Relaxed point defects in La3BiSe6 (Pnnm)

Each is one defect in a periodic cell, named by the atoms that it adds and removes. Nearby atoms may have rearranged, and its site needn't be the most stable one. Unless it was free, the lattice is the bulk crystal's, which may come from another functional.

One Se vacancy (Bi12La36Se71), relaxed in r2SCAN+rVV10:
119
Lattice="0 0 12.6287 14.7576 0 12.6287 0 18.035 0" pbc="T T T"
Se 1.387 1.551 2.1
Se 0.366 10.99 2.121
La 0.695 14.061 2.108
Bi 0.008 0.011 4.207
La 3.708 1.842 4.213
Se 1.558 4.488 4.201
Se 2.854 8.589 4.218
Se 2.735 12.801 4.237
La 4.706 15.289 4.193
Se 1.831 15.91 4.206
Se 1.389 1.543 6.314
Se 4.639 3.757 6.314
La 2.682 6.29 6.314
Se 5.547 6.883 6.314
La 3.756 10.844 6.314
Se 0.359 10.984 6.314
Se 5.831 13.485 6.314
La 0.695 14.059 6.314
Se 4.52 17.562 6.314
Bi 7.378 18.011 6.314
Bi 0.008 0.011 8.422
La 3.708 1.842 8.415
Se 7.014 1.946 8.413
Se 1.558 4.488 8.427
La 6.7 5.056 8.413
Se 8.762 7.482 8.369
Se 2.854 8.589 8.41
Se 2.735 12.801 8.391
La 8.069 12.952 8.431
La 4.706 15.289 8.435
Se 1.831 15.91 8.422
Se 7.735 16.044 8.436
Se 5.968 10.531 8.466
La 3.608 10.89 10.436
Bi 7.382 0.004 10.515
Se 10.25 0.428 10.528
Se 1.387 1.551 10.528
Se 4.635 3.775 10.516
Se 8.925 4.549 10.527
La 2.705 6.314 10.523
Se 5.589 6.898 10.534
La 10.998 7.203 10.486
Se 0.366 10.99 10.507
La 12.07 11.727 10.525
La 0.695 14.061 10.521
Se 10.146 14.259 10.521
Se 4.52 17.584 10.527
Se 9.181 11.13 10.59
Se 5.83 13.392 10.585
Bi 7.194 9.172 10.867
Bi 0.012 0.017 12.629
La 3.703 1.853 12.629
Se 7.015 1.952 12.629
Se 12.949 2.153 12.629
La 10.07 2.737 12.629
Se 1.563 4.508 12.629
La 6.652 5.019 12.629
Se 11.968 5.289 12.629
Se 8.7 7.51 12.629
Se 2.97 8.668 12.629
Bi 0.025 9.03 12.629
Se 11.925 9.444 12.629
Se 2.783 12.772 12.629
La 8.17 13.076 12.629
Se 13.209 13.549 12.629
La 4.7 15.299 12.629
Se 1.82 15.9 12.629
Se 7.749 16.082 12.629
La 11.077 16.2 12.629
Bi 7.194 9.172 14.39
Bi 7.382 0.004 14.742
Se 10.25 0.428 14.73
Se 4.635 3.775 14.742
La 14.045 4.02 14.73
Se 8.925 4.549 14.73
La 2.705 6.314 14.734
Se 5.589 6.898 14.723
Se 14.415 7.078 14.725
Se 9.181 11.13 14.668
La 12.07 11.727 14.733
Se 5.83 13.392 14.673
Se 10.146 14.259 14.737
Se 13.381 16.508 14.734
Se 4.52 17.584 14.73
La 10.998 7.203 14.771
La 3.608 10.89 14.822
Se 7.014 1.946 16.844
Se 12.954 2.137 16.836
La 10.071 2.709 16.832
La 6.7 5.056 16.845
Se 12.007 5.246 16.816
Se 11.879 9.461 16.834
Se 5.968 10.531 16.792
La 8.069 12.952 16.826
Se 13.197 13.563 16.836
Se 7.735 16.044 16.822
La 11.068 16.177 16.847
Se 8.762 7.482 16.888
Bi 14.74 9.013 16.851
Se 10.25 0.415 18.943
La 14.052 3.996 18.943
Se 8.936 4.472 18.943
La 10.998 7.132 18.943
Se 14.392 7.057 18.943
Bi 7.424 8.965 18.943
Se 9.193 11.135 18.943
La 12.073 11.732 18.943
Se 10.119 14.252 18.943
Se 13.386 16.507 18.943
Bi 14.74 9.013 21.035
La 11.068 16.177 21.039
Se 12.954 2.137 21.051
La 10.071 2.709 21.054
Se 12.007 5.246 21.071
Se 11.879 9.461 21.052
Se 13.197 13.563 21.051
La 14.045 4.02 23.156
Se 14.415 7.078 23.161
Se 13.381 16.508 23.153
